Relaxed surfaces of Cs2KEuF6 (Fm-3m)

Miller indices refer to the conventional cell with roughly a = 9.4 Å. A slab's termination, or an adsorbate's site, needn't be the most stable one. Unless it was free, the lattice is the bulk crystal's, which may come from another functional.

A (110) slab (8 Cs, 4 Eu, 24 F and 4 K atoms, net moment 24 μB), relaxed in r2SCAN+rVV10 with the first 16 atoms held:
40
Lattice="6.6944 0 0 0 9.451 0 0 0 29.4712" pbc="T T F"
Cs 0 2.403 13.033
F 3.347 2.53 13.03
K 3.347 0.016 13.068
Eu 3.347 4.742 13.068
F 3.347 6.954 13.106
Cs 0 7.08 13.102
F 1.762 4.776 14.61
F 4.933 4.776 14.61
F 1.586 9.449 14.861
F 5.109 9.449 14.861
Eu 0 0.033 16.403
F 0 2.245 16.441
Cs 3.347 2.371 16.438
K 0 4.758 16.403
Cs 3.347 7.145 16.369
F 0 7.272 16.365
F 1.794 9.439 8.494
F 4.9 9.439 8.494
Eu 0 0.007 9.698
K 0 4.738 9.731
Cs 3.347 2.062 9.942
F 0 2.251 9.949
F 0 7.216 9.974
Cs 3.347 7.414 9.964
F 1.509 0.025 11.379
F 5.186 0.025 11.379
F 1.797 4.713 11.456
F 4.897 4.713 11.456
F 1.55 0.062 18.016
F 5.144 0.062 18.016
F 1.838 4.749 18.092
F 4.856 4.749 18.092
F 3.347 2.523 19.522
Cs 0 2.713 19.53
Cs 0 6.812 19.507
F 3.347 7.009 19.497
K 3.347 0.037 19.741
Eu 3.347 4.768 19.773
F 1.553 4.787 20.977
F 5.142 4.787 20.977

A (100) slab (6 Cs, 3 Eu, 18 F and 3 K atoms, net moment 18 μB), relaxed in r2SCAN+rVV10 with the first 14 atoms held:
30
Lattice="6.6713 0 0 0 6.6944 0 0 0 30.5078" pbc="T T F"
F 6.622 0 12.74
Cs 3.358 0 12.915
Cs 6.626 3.347 12.867
F 3.361 3.347 13.042
F 4.855 1.762 15.227
F 4.855 4.933 15.227
K 6.648 0 15.254
F 1.77 1.762 15.281
Eu 3.312 3.347 15.254
F 1.77 4.933 15.281
F 3.264 3.347 17.466
Cs 3.267 0 17.592
Cs -0.001 3.347 17.641
F 0.003 0 17.768
F 0.051 0 8.336
Cs 0.002 3.347 8.612
Eu 6.67 0 10.511
F 1.464 1.685 10.581
F 5.201 1.682 10.619
K 3.332 3.347 10.575
F 1.464 5.009 10.581
F 5.201 5.013 10.619
F 1.424 1.682 19.889
F 5.161 1.685 19.926
K 3.293 3.347 19.933
F 1.424 5.013 19.889
F 5.161 5.009 19.926
Eu 6.626 0 19.996
Cs 6.623 3.347 21.895
F 6.574 0 22.172

A (210) slab (10 Cs, 5 Eu, 30 F and 5 K atoms, net moment 30 μB), relaxed in r2SCAN+rVV10 with the first 24 atoms held:
50
Lattice="9.451 0 0 4.7092 10.5812 0 0 0 28.7483" pbc="T T F"
F 6.921 4.216 12.228
F 2.497 4.24 12.3
Eu 4.709 4.228 12.264
K 9.435 4.228 12.264
F 9.453 9.475 12.411
F 4.675 6.219 13.227
Cs 7.048 1.041 13.286
Cs 2.371 1.062 13.352
F 9.453 6.465 13.41
F 4.675 3.209 14.227
F 11.63 8.444 14.338
K 4.693 8.456 14.374
F 7.206 8.468 14.41
Eu 9.418 8.456 14.374
F 9.453 3.122 14.521
F 9.384 10.447 15.338
Cs 11.757 5.269 15.397
F 9.453 0.112 15.521
Cs 7.08 5.29 15.462
F 9.384 7.437 16.338
F 2.179 2.091 16.448
K 4.693 2.103 16.484
F 7.206 2.115 16.521
Eu 9.418 2.103 16.484
F 9.032 1.306 8.374
Cs 7.018 3.007 9.424
F 4.609 8.511 9.535
Eu 9.365 0.042 10.098
K 4.59 0.028 10.171
F 11.811 10.51 10.316
F 5.015 5.296 10.375
F 6.837 10.468 10.473
F 9.143 1.938 11.289
F 4.896 2.183 11.353
Cs 12.049 7.521 11.365
Cs 6.7 7.553 11.374
F 4.586 9.658 12.167
F 4.799 7.254 16.581
F 9.232 4.148 17.395
Cs 6.788 9.391 17.383
Cs 12.137 9.359 17.374
F 4.985 4.393 17.46
F 11.999 6.444 18.275
F 9.113 1.035 18.373
F 7.026 6.402 18.432
Eu 4.762 6.289 18.65
K 9.537 6.303 18.577
F 4.777 8.401 19.213
Cs 7.11 3.324 19.325
F 5.095 5.025 20.374

A (111) slab (8 Cs, 4 Eu, 24 F and 4 K atoms, net moment 24 μB), relaxed in r2SCAN+rVV10 with the first 18 atoms held:
40
Lattice="6.6944 0 0 0 11.5951 0 0 0 27.2553" pbc="T T F"
F 1.586 0.916 12.15
F 5.109 0.916 12.15
Cs 0 3.865 12.226
F 3.347 3.967 12.15
F 1.762 6.713 12.15
F 4.933 6.713 12.15
Cs 3.347 9.663 12.226
F 0 9.764 12.15
K 3.347 1.933 13.628
K 0 7.73 13.628
Cs 0 0 15.029
Cs 3.347 5.798 15.029
F 1.586 2.95 15.105
F 5.109 2.95 15.105
F 0 5.696 15.105
F 1.762 8.747 15.105
F 4.933 8.747 15.105
F 3.347 11.494 15.105
K 0 3.878 8.25
F 0 1.912 9.664
F 1.717 4.816 9.664
F 4.977 4.816 9.664
F 3.347 7.654 9.767
F 1.651 10.69 9.783
F 5.043 10.69 9.783
Cs 3.347 1.666 9.906
Cs 0 7.926 9.863
Eu 3.347 5.8 10.863
Eu 0 11.593 10.87
Eu 0 3.863 16.392
Eu 3.347 9.664 16.385
Cs 0 7.996 17.35
Cs 3.347 1.736 17.392
F 0 2.008 17.488
F 1.696 10.567 17.472
F 4.998 10.567 17.472
F 1.63 4.847 17.591
F 5.064 4.847 17.591
F 3.347 7.751 17.592
K 3.347 5.785 19.006

A (331) slab (10 Cs, 5 Eu, 30 F and 5 K atoms, net moment 30 μB), relaxed in r2SCAN+rVV10 with the first 19 atoms held:
50
Lattice="6.6944 0 0 3.3472 14.5796 0 0 0 28.0158" pbc="T T F"
Cs 6.694 3.095 12.347
F 3.347 3.217 12.315
F 5.109 10.372 12.515
F 8.28 10.372 12.515
K 3.347 0.779 12.927
F 1.762 5.766 13.339
F 4.933 5.766 13.339
F 6.694 12.92 13.539
Cs 3.347 13.043 13.506
Eu 6.694 10.758 14.008
Cs 3.347 8.474 14.51
F 6.694 8.597 14.477
F 1.586 1.172 14.677
F 5.109 1.172 14.677
K 6.694 6.158 15.089
F 5.109 11.145 15.501
F 8.28 11.145 15.501
F 6.694 3.72 15.701
Cs 3.347 3.843 15.669
F 5.152 14.316 8.557
F 8.236 14.316 8.557
Cs 3.347 2.233 9.272
F 6.694 2.146 9.629
Eu 3.347 14.572 9.718
F 3.347 12.392 10.301
Cs 6.694 12.649 10.302
F 1.668 5.039 10.474
F 5.026 5.039 10.474
K 3.347 9.983 10.763
F 1.469 0.191 11.425
F 5.225 0.191 11.425
Cs 6.694 7.281 11.442
F 3.347 7.625 11.552
Eu 3.347 5.383 11.78
Eu 6.694 1.553 16.187
Cs 6.694 14.008 16.264
F 3.347 13.925 16.638
F 1.819 6.527 16.819
F 4.876 6.527 16.819
K 3.347 11.496 17.189
Cs 6.694 8.835 17.629
F 1.656 1.887 17.694
F 5.038 1.887 17.694
F 3.347 9.078 17.685
Eu 3.347 6.951 18.426
Cs 6.694 4.913 18.6
F 3.347 4.703 18.778
K 3.347 2.371 19.368
F 5.143 7.238 19.609
F 8.246 7.238 19.609
